Relaxed structures from a DFT study of one Ru atom on free-standing graphene with a six-atom hole (one ring) whose 6 rim atoms each carry one H

They can include metastable forms and reference structures, such as a clean host or a free molecule. Learned potentials proposed many of the starting structures, and made any amorphous part.

A slab (C66H6Ru), relaxed in r2SCAN+rVV10:
73
Lattice="14.7285 0 0 -7.3642 12.7552 0 0 0 14" pbc="T T F"
H 1.601 1.006 5.902
H -5.763 11.751 5.9
C 3.698 0.724 6.401
C 2.456 1.427 6.422
C -4.908 11.328 6.419
C -3.667 12.032 6.401
C 6.144 0.711 6.61
C 4.928 1.431 6.56
C 2.454 2.841 6.612
C 4.91 2.835 6.644
C -4.91 9.914 6.608
C -2.454 9.921 6.643
C -2.437 11.324 6.56
C -1.22 12.045 6.609
C 8.586 0.707 6.738
C 7.364 1.416 6.689
C 7.361 2.837 6.716
C -0.002 2.889 6.745
C 3.672 3.541 6.677
C 6.136 3.544 6.707
C 1.218 3.558 6.691
C 1.223 4.973 6.734
C 3.675 4.963 6.741
C 6.135 4.958 6.749
C 2.453 5.675 6.748
C 9.818 7.08 6.745
C -3.689 7.793 6.739
C -1.229 7.797 6.749
C 8.588 7.782 6.729
C -3.693 9.214 6.675
C -1.228 9.211 6.707
C 8.582 9.197 6.685
C -0.003 9.918 6.716
C 7.363 9.866 6.739
C 0 11.339 6.689
C 1.222 12.048 6.738
C 11.039 0.721 6.819
C 9.811 1.42 6.782
C 12.221 1.447 6.836
H 0.016 1.812 6.777
C 9.814 2.835 6.78
C 12.257 2.83 6.811
C 8.584 3.545 6.757
C 11.037 3.545 6.794
C -1.218 3.55 6.781
C -1.23 4.968 6.772
C 8.585 4.956 6.763
C 11.039 4.964 6.78
C -2.462 5.675 6.776
C -0.005 5.673 6.761
C 4.902 5.669 6.759
C 7.358 5.661 6.761
C 9.817 5.666 6.767
C -2.463 7.087 6.759
C -0.006 7.094 6.763
C 2.453 7.089 6.769
C 4.902 7.08 6.775
C 7.359 7.082 6.757
C 1.221 7.799 6.764
C 3.675 7.791 6.78
C 6.134 7.787 6.768
C 1.22 9.21 6.757
C 3.673 9.21 6.792
C 6.146 9.205 6.776
C 2.45 9.92 6.779
C 4.893 9.926 6.807
H 7.38 10.943 6.771
C 2.447 11.335 6.782
C 4.857 11.309 6.831
H 5.79 11.845 6.849
C 3.675 12.034 6.817
H 13.154 0.91 6.859
Ru 2.619 0.001 8.1

A slab (C66H6Ru), relaxed in r2SCAN+rVV10:
73
Lattice="14.7285 0 0 -7.3642 12.7552 0 0 0 14" pbc="T T F"
H 7.362 10.922 6.038
C 3.692 0.699 6.13
C 6.143 0.686 6.144
H 1.577 0.892 6.113
C 2.512 1.423 6.147
C -2.463 7.067 6.139
C -0.002 7.082 6.145
C 2.46 7.067 6.141
C 4.908 7.065 6.14
C 7.363 7.068 6.132
C 9.818 7.065 6.134
C -3.684 7.772 6.123
C -1.227 7.78 6.131
C 1.224 7.78 6.134
C 3.681 7.772 6.132
C 6.137 7.771 6.126
C 8.588 7.772 6.119
C -3.678 9.191 6.103
C -1.224 9.19 6.119
C 1.221 9.19 6.127
C 3.675 9.191 6.123
C 6.146 9.185 6.104
C 8.58 9.185 6.089
C 7.362 9.846 6.074
C -4.897 9.906 6.087
C -2.455 9.9 6.109
C -0.002 9.898 6.124
C 2.451 9.9 6.128
C 4.894 9.906 6.117
C -4.859 11.291 6.086
C -2.448 11.313 6.111
C -0.002 11.319 6.13
C 2.445 11.313 6.138
C 4.856 11.291 6.136
H -5.79 11.831 6.08
H 5.787 11.83 6.148
C -3.676 12.012 6.103
C -1.222 12.026 6.128
C 1.219 12.026 6.143
C 3.673 12.012 6.148
C 8.582 0.686 6.16
C 11.033 0.698 6.176
H 13.148 0.89 6.18
C 4.918 1.399 6.15
C 7.362 1.394 6.158
C 9.807 1.399 6.178
C 12.213 1.422 6.197
C 2.487 2.804 6.2
C 4.916 2.815 6.167
C 7.363 2.818 6.165
C 9.81 2.815 6.187
C 12.239 2.804 6.231
C 1.237 3.518 6.237
C 3.699 3.526 6.185
C 6.144 3.527 6.164
C 8.582 3.527 6.173
C 11.027 3.526 6.206
C -1.24 4.946 6.191
C 1.237 4.946 6.184
C 3.691 4.948 6.174
C 6.141 4.941 6.16
C 8.584 4.94 6.164
C 11.035 4.948 6.184
C 7.363 5.647 6.152
C -2.475 5.658 6.172
C -0.002 5.66 6.168
C 2.471 5.658 6.166
C 4.912 5.654 6.158
C 9.814 5.653 6.161
C -0.001 2.837 6.342
C -1.24 3.518 6.252
H 0.001 1.765 6.437
Ru 0.007 4.218 7.962

A slab (C66H6Ru), relaxed in r2SCAN+rVV10:
73
Lattice="14.7285 0 0 -7.3642 12.7552 0 0 0 14" pbc="T T F"
H 6.781 12.276 5.957
H 12.992 0.899 6.394
C 12.253 1.363 7.239
C 11.009 0.697 7.305
H 1.58 0.902 7.309
C 2.511 1.446 7.342
H 0.007 1.802 7.269
C 2.477 2.831 7.343
C 12.283 2.784 7.32
C 0.012 2.887 7.309
C -1.214 3.532 7.323
C 1.227 3.549 7.332
C 3.641 12.027 7.324
C 3.69 0.721 7.381
C 6.139 0.707 7.42
C 8.575 0.701 7.407
C 4.917 1.423 7.399
C 7.359 1.414 7.418
C 9.803 1.412 7.383
C 4.916 2.838 7.393
C 7.366 2.838 7.417
C 9.82 2.827 7.398
C 6.146 3.55 7.411
C 8.592 3.544 7.418
C 11.058 3.514 7.389
C 3.695 3.55 7.373
C 11.053 4.943 7.416
C -1.226 4.951 7.37
C 1.232 4.965 7.363
C 3.69 4.971 7.387
C 6.144 4.966 7.419
C 8.592 4.959 7.433
C -2.455 5.659 7.409
C 0 5.66 7.382
C 2.462 5.676 7.385
C 4.912 5.679 7.41
C 7.368 5.671 7.441
C 9.827 5.661 7.438
C -2.456 7.074 7.444
C -0.002 7.082 7.413
C 2.459 7.09 7.41
C 4.909 7.095 7.429
C -1.227 7.786 7.436
C 1.221 7.79 7.416
C 3.682 7.803 7.432
C -1.227 9.201 7.445
C 1.217 9.203 7.418
C 3.677 9.226 7.444
C -0.008 9.91 7.426
C 2.441 9.913 7.409
C -4.859 11.31 7.437
C -2.452 11.33 7.45
C -0.012 11.333 7.423
C 2.429 11.325 7.374
C 4.882 11.363 7.378
H -5.798 11.839 7.352
C -3.678 12.033 7.422
C -1.229 12.044 7.433
C 1.206 12.042 7.399
Ru 6.397 12.558 7.439
C 7.364 7.095 7.47
C 9.824 7.08 7.464
C -3.679 7.783 7.478
C 6.139 7.806 7.468
C 8.591 7.797 7.488
C -3.676 9.203 7.497
C 6.134 9.226 7.55
C -4.894 9.926 7.517
C -2.455 9.914 7.466
C 4.898 9.953 7.48
C 8.581 9.218 7.564
C 7.356 9.878 7.679
H 7.393 10.927 8.043

A slab (C66H6Ru, net moment 2 μB), relaxed in r2SCAN+rVV10:
73
Lattice="14.7285 0 0 -7.3642 12.7552 0 0 0 14" pbc="T T F"
H -5.834 12.746 6.162
H -7.275 12.747 6.446
H 0.007 1.808 7.351
H 7.369 10.95 7.417
C 2.509 1.396 7.515
C 2.476 2.798 7.53
C 0.016 2.886 7.535
C 1.239 3.537 7.55
C -4.856 11.361 7.533
Ru 1.1 0.003 7.635
C 3.74 0.72 7.564
C 4.952 1.424 7.622
C 4.936 2.837 7.619
C -1.203 3.546 7.632
C 3.703 3.526 7.586
C 1.246 4.955 7.614
C 3.7 4.95 7.623
C 0.02 5.662 7.642
C 2.476 5.662 7.633
C 9.84 7.093 7.642
C -3.664 7.805 7.634
C 8.61 7.801 7.634
C -3.662 9.23 7.604
C 8.603 9.219 7.582
C -2.429 9.919 7.633
C 7.379 9.869 7.581
C -4.889 9.958 7.555
C -2.413 11.331 7.631
C -3.625 12.036 7.571
C 6.175 0.708 7.666
C 8.611 0.709 7.717
C 7.392 1.418 7.69
C 9.834 1.424 7.728
C 7.387 2.842 7.68
C 9.836 2.839 7.704
C 12.275 2.831 7.69
C 6.163 3.55 7.654
C 8.607 3.552 7.687
C 11.057 3.551 7.687
C -1.209 4.963 7.655
C 6.16 4.962 7.659
C 8.608 4.967 7.671
C 11.062 4.971 7.668
C -2.441 5.676 7.666
C 4.924 5.663 7.655
C 7.384 5.671 7.665
C 9.839 5.679 7.663
C -2.44 7.092 7.655
C 0.02 7.084 7.661
C 2.475 7.076 7.665
C 4.923 7.078 7.678
C 7.384 7.093 7.659
C -1.204 7.794 7.661
C 1.244 7.789 7.674
C 3.697 7.784 7.682
C 6.154 7.791 7.678
C -1.202 9.206 7.663
C 1.242 9.203 7.697
C 3.692 9.204 7.708
C 6.161 9.208 7.669
C 0.023 9.913 7.689
C 2.471 9.916 7.719
C 4.91 9.924 7.722
C 0.028 11.337 7.696
C 2.469 11.331 7.737
C -1.189 12.048 7.669
C 1.246 12.046 7.72
C 11.061 0.723 7.764
H 13.174 0.909 7.798
C 12.24 1.447 7.758
C 4.875 11.308 7.787
H 5.808 11.846 7.838
C 3.696 12.033 7.774

A slab (C66H6Ru, net moment 2 μB), relaxed in r2SCAN+rVV10:
73
Lattice="14.7285 0 0 -7.3642 12.7552 0 0 0 14" pbc="T T F"
C 11.061 0.722 6.219
H 13.173 0.909 6.165
C 12.24 1.447 6.21
C 4.876 11.308 6.225
H 5.81 11.844 6.176
C 3.697 12.032 6.226
C 6.176 0.707 6.329
C 8.611 0.709 6.275
C 7.393 1.418 6.3
C 9.834 1.424 6.256
C 7.388 2.842 6.306
C 9.837 2.839 6.275
C 12.275 2.832 6.273
C -1.203 3.547 6.327
C 6.163 3.549 6.331
C 8.607 3.552 6.296
C 11.058 3.551 6.286
C -1.209 4.963 6.319
C 6.161 4.962 6.331
C 8.609 4.967 6.319
C 11.062 4.971 6.313
C -2.441 5.677 6.318
C 0.02 5.662 6.337
C 4.925 5.663 6.336
C 7.385 5.671 6.33
C 9.839 5.679 6.329
C -2.44 7.092 6.343
C 0.021 7.084 6.331
C 2.475 7.076 6.33
C 4.924 7.078 6.324
C 7.385 7.093 6.349
C -1.203 7.794 6.339
C 1.244 7.789 6.324
C 3.698 7.784 6.322
C 6.155 7.792 6.335
C -1.201 9.206 6.345
C 1.243 9.203 6.308
C 3.693 9.204 6.303
C 0.023 9.913 6.318
C 2.472 9.916 6.289
C 4.911 9.924 6.296
C 0.029 11.337 6.308
C 2.47 11.331 6.266
C -1.188 12.047 6.335
C 1.247 12.046 6.279
Ru 1.101 -0.001 6.363
C 3.74 0.719 6.428
C 4.952 1.424 6.367
C 2.476 2.797 6.441
C 4.937 2.837 6.363
C 0.016 2.886 6.415
C 1.239 3.536 6.413
C 3.703 3.525 6.39
C 3.701 4.95 6.359
C 1.246 4.954 6.36
C 2.476 5.662 6.351
C 9.841 7.093 6.363
C -3.664 7.805 6.374
C 8.61 7.801 6.379
C -3.661 9.23 6.412
C 6.162 9.209 6.355
C 8.603 9.218 6.444
C -2.428 9.918 6.381
C -2.412 11.331 6.379
C -3.624 12.036 6.437
C 2.509 1.395 6.466
C 7.38 9.869 6.453
C -4.888 9.957 6.467
C -4.855 11.36 6.483
H 0.005 1.805 6.578
H 7.371 10.947 6.633
H 0.09 0.009 7.552
H 1.533 0.011 7.835

A slab (C66H6Ru, net moment 2 μB), relaxed in r2SCAN+rVV10:
73
Lattice="14.7285 0 0 -7.3642 12.7552 0 0 0 14" pbc="T T F"
H 1.522 0.006 6.162
H 0.085 0.004 6.454
H 0.007 1.806 7.391
H 7.369 10.948 7.385
C 2.51 1.396 7.523
C 2.477 2.798 7.543
C -4.888 9.957 7.538
C -4.855 11.36 7.521
Ru 1.103 0.001 7.637
C 3.741 0.72 7.566
C 4.953 1.424 7.626
C 4.937 2.837 7.626
C 0.017 2.886 7.563
C 1.239 3.536 7.567
C 3.704 3.526 7.595
C 3.701 4.95 7.628
C 1.247 4.955 7.625
C 2.477 5.662 7.638
C 9.841 7.093 7.635
C -3.663 7.805 7.625
C 8.611 7.801 7.622
C -3.661 9.23 7.591
C 8.604 9.219 7.564
C -2.427 9.919 7.623
C 7.38 9.869 7.559
C -2.412 11.331 7.624
C -3.624 12.036 7.565
C 6.176 0.707 7.668
C 8.612 0.709 7.723
C 7.393 1.418 7.696
C 9.835 1.424 7.74
C 7.388 2.842 7.686
C 9.837 2.839 7.716
C 12.276 2.832 7.713
C -1.202 3.547 7.655
C 6.164 3.549 7.66
C 8.608 3.552 7.694
C 11.058 3.551 7.701
C -1.209 4.963 7.667
C 6.161 4.961 7.66
C 8.609 4.966 7.673
C 11.063 4.971 7.676
C -2.44 5.677 7.672
C 0.021 5.662 7.65
C 4.925 5.663 7.656
C 7.385 5.671 7.663
C 9.84 5.679 7.663
C -2.439 7.092 7.653
C 0.021 7.084 7.663
C 2.476 7.076 7.665
C 4.924 7.078 7.674
C 7.385 7.093 7.65
C -1.203 7.794 7.658
C 1.245 7.789 7.673
C 3.698 7.784 7.677
C 6.155 7.791 7.669
C -1.2 9.206 7.657
C 1.243 9.203 7.694
C 3.694 9.204 7.702
C 6.162 9.208 7.655
C 0.024 9.913 7.685
C 2.473 9.916 7.716
C 4.912 9.923 7.714
C 0.029 11.337 7.695
C 2.471 11.331 7.74
C -1.188 12.048 7.668
C 1.247 12.046 7.723
C 11.062 0.722 7.78
H 13.174 0.91 7.832
C 12.241 1.447 7.784
C 4.877 11.307 7.787
H 5.811 11.844 7.838
C 3.697 12.032 7.781

A slab (C66H6Ru, net moment 2 μB), relaxed in r2SCAN+rVV10:
73
Lattice="14.7285 0 0 -7.3642 12.7552 0 0 0 14" pbc="T T F"
H -7.058 12.682 5.677
H 0.027 1.809 6.692
C 0.033 2.889 6.842
C 2.524 1.41 6.939
C 2.489 2.808 6.914
C 12.29 2.83 6.927
C -1.188 3.548 6.905
C 1.252 3.543 6.897
C 3.718 3.532 6.941
C 11.073 3.548 6.948
Ru 1.164 0 6.998
C 3.752 0.723 6.973
C 6.19 0.707 6.987
C 8.626 0.709 6.99
C 11.077 0.722 6.984
H 13.19 0.905 6.976
C 4.964 1.423 6.969
C 7.407 1.417 6.981
C 9.85 1.424 6.975
C 12.258 1.444 6.957
C 4.949 2.838 6.956
C 7.402 2.841 6.972
C 9.851 2.838 6.963
C 6.177 3.549 6.968
C 8.621 3.55 6.971
C -1.194 4.963 6.956
C 1.26 4.959 6.953
C 3.715 4.955 6.965
C 6.174 4.961 6.981
C 8.622 4.965 6.983
C 11.077 4.969 6.968
C -2.426 5.675 6.981
C 0.034 5.665 6.969
C 2.49 5.666 6.978
C 4.939 5.666 6.987
C 7.398 5.669 6.997
C 9.853 5.677 6.989
C -2.425 7.09 7.012
C 0.034 7.086 7.002
C 2.489 7.078 7.011
C 4.938 7.08 7.02
C 7.398 7.09 7.031
C 9.855 7.09 7.021
C -3.649 7.8 7.033
C -1.191 7.794 7.017
C 1.257 7.79 7.017
C 3.712 7.786 7.033
C 6.17 7.791 7.045
C 8.624 7.796 7.046
C -1.188 9.206 7.028
C 1.257 9.205 7.029
C -2.415 9.917 7.038
C 0.037 9.914 7.025
C 2.487 9.917 7.04
C -2.4 11.333 7.023
C 0.043 11.339 7.016
C 2.485 11.331 7.028
H 5.825 11.85 7.037
C -3.613 12.032 7.019
C -1.174 12.048 7.007
C 1.261 12.046 7.01
C 3.712 12.032 7.024
C -3.647 9.224 7.054
C 3.708 9.206 7.055
C 6.177 9.207 7.098
C 8.616 9.212 7.101
C -4.875 9.947 7.081
C 4.926 9.925 7.079
C -4.84 11.346 7.055
C 4.893 11.311 7.052
C 7.397 9.866 7.158
H 7.392 10.946 7.306
H 0.313 0.074 8.323

A slab (C66H6Ru, net moment 2 μB), relaxed in r2SCAN+rVV10:
73
Lattice="14.7285 0 0 -7.3642 12.7552 0 0 0 14" pbc="T T F"
H 1.58 0.939 5.955
C 2.507 1.431 6.321
C 3.683 0.698 6.447
C 2.467 2.821 6.438
C 4.911 1.412 6.529
C 4.914 2.829 6.528
C 3.692 3.541 6.512
C 1.227 3.553 6.487
C 1.244 4.969 6.506
C 3.698 4.966 6.535
C 0.018 5.671 6.537
C 2.475 5.677 6.522
C -3.693 12.02 6.515
C 6.141 0.703 6.567
C 8.591 0.709 6.61
C 7.365 1.414 6.587
C 9.818 1.424 6.624
C 7.368 2.837 6.578
C 9.824 2.837 6.606
C 12.271 2.834 6.622
C 0.011 2.892 6.571
C 6.145 3.544 6.556
C 8.593 3.547 6.587
C 11.049 3.545 6.601
C -1.206 3.553 6.583
C -1.21 4.966 6.553
C 6.15 4.961 6.562
C 8.599 4.959 6.579
C 11.059 4.962 6.579
C -2.44 5.669 6.568
C 4.924 5.679 6.557
C 7.375 5.669 6.577
C 9.836 5.665 6.578
C -2.433 7.078 6.575
C 0.021 7.091 6.555
C 2.478 7.09 6.554
C 4.933 7.1 6.577
C 7.382 7.09 6.595
C 9.846 7.075 6.588
C -3.656 7.778 6.597
C -1.202 7.793 6.572
C 1.246 7.799 6.562
C 3.703 7.799 6.586
C 6.168 7.818 6.602
C 8.616 7.783 6.611
C -3.646 9.195 6.62
C -1.202 9.207 6.578
C 1.244 9.212 6.583
C 3.7 9.217 6.624
C -2.43 9.912 6.586
C 0.019 9.917 6.58
C 2.474 9.924 6.613
C -4.906 11.301 6.615
C -2.453 11.325 6.551
C 0.007 11.339 6.586
C 2.46 11.339 6.632
Ru -6.697 12.017 6.559
C -1.223 12.042 6.563
C 1.229 12.049 6.611
C 11.05 0.729 6.653
H 13.169 0.918 6.696
C 12.233 1.451 6.66
H 0.023 1.815 6.658
C 6.188 9.245 6.669
C 8.632 9.185 6.687
C -4.86 9.894 6.669
C 4.925 9.937 6.667
C 4.87 11.321 6.679
H 5.812 11.858 6.707
C 3.688 12.043 6.662
C 7.433 9.93 6.752
H 7.463 10.8 7.599
H -6.639 12.48 8.045

A slab (C66H6Ru, net moment 2 μB), relaxed in r2SCAN+rVV10:
73
Lattice="14.7285 0 0 -7.3642 12.7552 0 0 0 14" pbc="T T F"
H -6.846 12.519 6.155
H 1.766 0.938 6.654
H 7.362 10.927 7.171
C 3.745 0.698 7.544
C 2.5 1.367 7.53
C -3.654 9.222 7.524
C -4.877 9.947 7.491
C -2.419 9.91 7.526
C 7.39 9.876 7.526
C -2.405 11.323 7.519
C -4.859 11.361 7.452
C -3.617 12.028 7.475
C 6.178 0.697 7.649
H 13.173 0.899 7.617
C 4.951 1.409 7.646
C 2.471 2.783 7.65
C -2.438 5.671 7.648
C 0.024 5.656 7.644
C -2.435 7.085 7.605
C 0.025 7.078 7.621
C 9.845 7.089 7.641
C -3.659 7.798 7.586
C -1.198 7.786 7.593
C 1.25 7.782 7.63
C 8.615 7.799 7.643
C -1.195 9.199 7.569
C 1.249 9.197 7.625
C 6.17 9.211 7.648
C 8.615 9.217 7.551
C 0.03 9.906 7.597
C 0.035 11.329 7.614
C -1.183 12.038 7.592
Ru -6.364 12.561 7.638
C 8.614 0.702 7.696
C 11.063 0.717 7.711
C 7.394 1.409 7.697
C 9.836 1.418 7.721
C 12.243 1.44 7.689
C 4.934 2.823 7.698
C 7.387 2.833 7.723
C 9.837 2.833 7.726
C 12.277 2.825 7.71
C 0.015 2.882 7.736
C -1.202 3.544 7.7
C 1.24 3.527 7.676
C 3.697 3.512 7.701
C 6.161 3.539 7.725
C 8.607 3.545 7.728
C 11.059 3.545 7.717
C 1.25 4.948 7.657
C 3.7 4.94 7.709
C -1.207 4.959 7.656
C 6.161 4.954 7.733
C 8.61 4.961 7.719
C 11.064 4.965 7.688
C 2.479 5.655 7.671
C 4.926 5.657 7.725
C 7.385 5.666 7.722
C 9.841 5.674 7.689
C 2.48 7.07 7.658
C 4.929 7.075 7.711
C 7.389 7.09 7.694
C 3.702 7.779 7.675
C 6.161 7.791 7.702
C 3.699 9.199 7.663
C 2.478 9.909 7.651
C 4.916 9.921 7.675
C 2.475 11.325 7.664
C 4.88 11.305 7.727
C 1.251 12.039 7.659
C 3.7 12.028 7.7
H 0.026 1.801 7.845
H 5.816 11.839 7.801

A slab (C66H6Ru, net moment 2 μB), relaxed in r2SCAN+rVV10:
73
Lattice="14.7285 0 0 -7.3642 12.7552 0 0 0 14" pbc="T T F"
H 13.17 0.917 6.193
H 7.38 10.954 6.153
C 8.605 0.716 6.337
C 11.054 0.727 6.29
C 9.829 1.43 6.329
C 12.234 1.45 6.266
C 9.832 2.846 6.344
C 12.271 2.835 6.321
C 11.053 3.557 6.333
C -1.214 4.963 6.298
C 11.056 4.976 6.323
C -2.446 5.681 6.288
C 0.014 5.665 6.306
C 9.834 5.686 6.34
C -2.449 7.099 6.275
C 0.011 7.089 6.278
C 2.467 7.081 6.31
C 4.917 7.084 6.349
C 9.833 7.101 6.328
C -3.675 7.815 6.291
C -1.214 7.801 6.267
C 1.235 7.794 6.28
C 3.689 7.79 6.309
C 6.147 7.796 6.341
C 8.604 7.808 6.342
C -3.678 9.244 6.301
C -1.214 9.216 6.276
C 1.233 9.21 6.269
C 3.684 9.21 6.277
C 6.152 9.212 6.295
C 8.593 9.228 6.324
C -2.441 9.932 6.304
C 0.012 9.922 6.276
C 2.462 9.922 6.269
C 4.902 9.93 6.281
C 7.369 9.873 6.262
C 0.019 11.346 6.301
C 2.461 11.337 6.272
C 4.868 11.315 6.298
C 3.688 12.039 6.278
C 1.239 12.054 6.299
Ru 0.989 0.198 6.364
C 6.171 0.717 6.409
C 7.389 1.426 6.384
C 7.384 2.849 6.401
C -1.204 3.544 6.351
C 6.16 3.557 6.431
C 8.603 3.559 6.371
C 1.24 4.957 6.359
C 3.696 4.957 6.415
C 6.156 4.969 6.407
C 8.604 4.973 6.368
C 2.47 5.666 6.36
C 4.919 5.671 6.394
C 7.379 5.678 6.377
C 7.378 7.099 6.354
C -4.904 9.973 6.352
C -2.424 11.346 6.356
H 5.799 11.856 6.364
C -1.197 12.059 6.352
C 3.737 0.727 6.529
C 4.949 1.433 6.484
C 2.477 2.809 6.513
C 4.936 2.845 6.476
C 0.016 2.879 6.476
C 1.24 3.538 6.451
C 3.7 3.534 6.479
C -4.875 11.388 6.473
C -3.63 12.058 6.459
C 2.496 1.395 6.553
H -0.013 1.829 6.835
H -5.611 11.818 7.346
H 0.505 0.237 7.847

A slab (C66H6Ru, net moment 2 μB), relaxed in r2SCAN+rVV10:
73
Lattice="14.7285 0 0 -7.3642 12.7552 0 0 0 14" pbc="T T F"
H 5.779 11.842 5.957
C 4.887 11.288 6.32
C 3.703 12.019 6.432
C 8.59 0.685 6.52
C 11.054 0.704 6.473
C 9.819 1.397 6.496
C 12.235 1.426 6.549
C 9.824 2.81 6.527
C 11.049 3.52 6.541
C 3.701 9.198 6.537
C 6.181 9.198 6.525
C 2.473 9.904 6.534
C 4.934 9.904 6.453
C 2.468 11.318 6.511
C 1.23 12.026 6.537
C 6.139 0.682 6.597
H 13.162 0.878 6.633
C 4.912 1.393 6.64
C 7.365 1.389 6.557
C 4.913 2.809 6.626
C 7.367 2.81 6.564
C 12.271 2.81 6.565
C -1.209 3.535 6.611
C 3.695 3.529 6.646
C 6.145 3.518 6.59
C 8.592 3.517 6.551
C -1.215 4.948 6.598
C 3.696 4.949 6.621
C 6.147 4.931 6.587
C 8.597 4.927 6.571
C 11.055 4.937 6.562
C 1.238 4.954 6.633
C -2.447 5.649 6.578
C 7.372 5.635 6.583
C 9.831 5.635 6.574
C 0.011 5.656 6.61
C 2.47 5.66 6.621
C 4.921 5.653 6.595
C 7.376 7.05 6.593
C 9.836 7.045 6.602
C -2.444 7.059 6.583
C 0.012 7.076 6.594
C 2.473 7.073 6.598
C 4.927 7.069 6.573
C 8.604 7.745 6.629
C -3.67 7.756 6.596
C -1.214 7.777 6.587
C 1.239 7.782 6.587
C 3.701 7.778 6.577
C 6.163 7.777 6.561
C -3.667 9.174 6.624
C -1.216 9.192 6.589
C 1.238 9.196 6.565
C -2.451 9.897 6.611
C 0.009 9.9 6.573
C 7.41 9.889 6.627
C -2.475 11.312 6.623
C 0 11.32 6.567
Ru 7.692 11.798 6.564
C -1.235 12.023 6.592
C 3.677 0.693 6.695
C 2.505 1.433 6.717
H 0.002 1.798 6.673
C 2.471 2.816 6.682
C 0.007 2.876 6.651
C 1.224 3.54 6.662
C 8.606 9.146 6.681
C -4.89 9.861 6.703
C -3.72 12.008 6.696
H 1.568 0.887 6.78
C -4.935 11.272 6.772
H -5.71 11.676 7.616
H 7.248 11.998 8.043
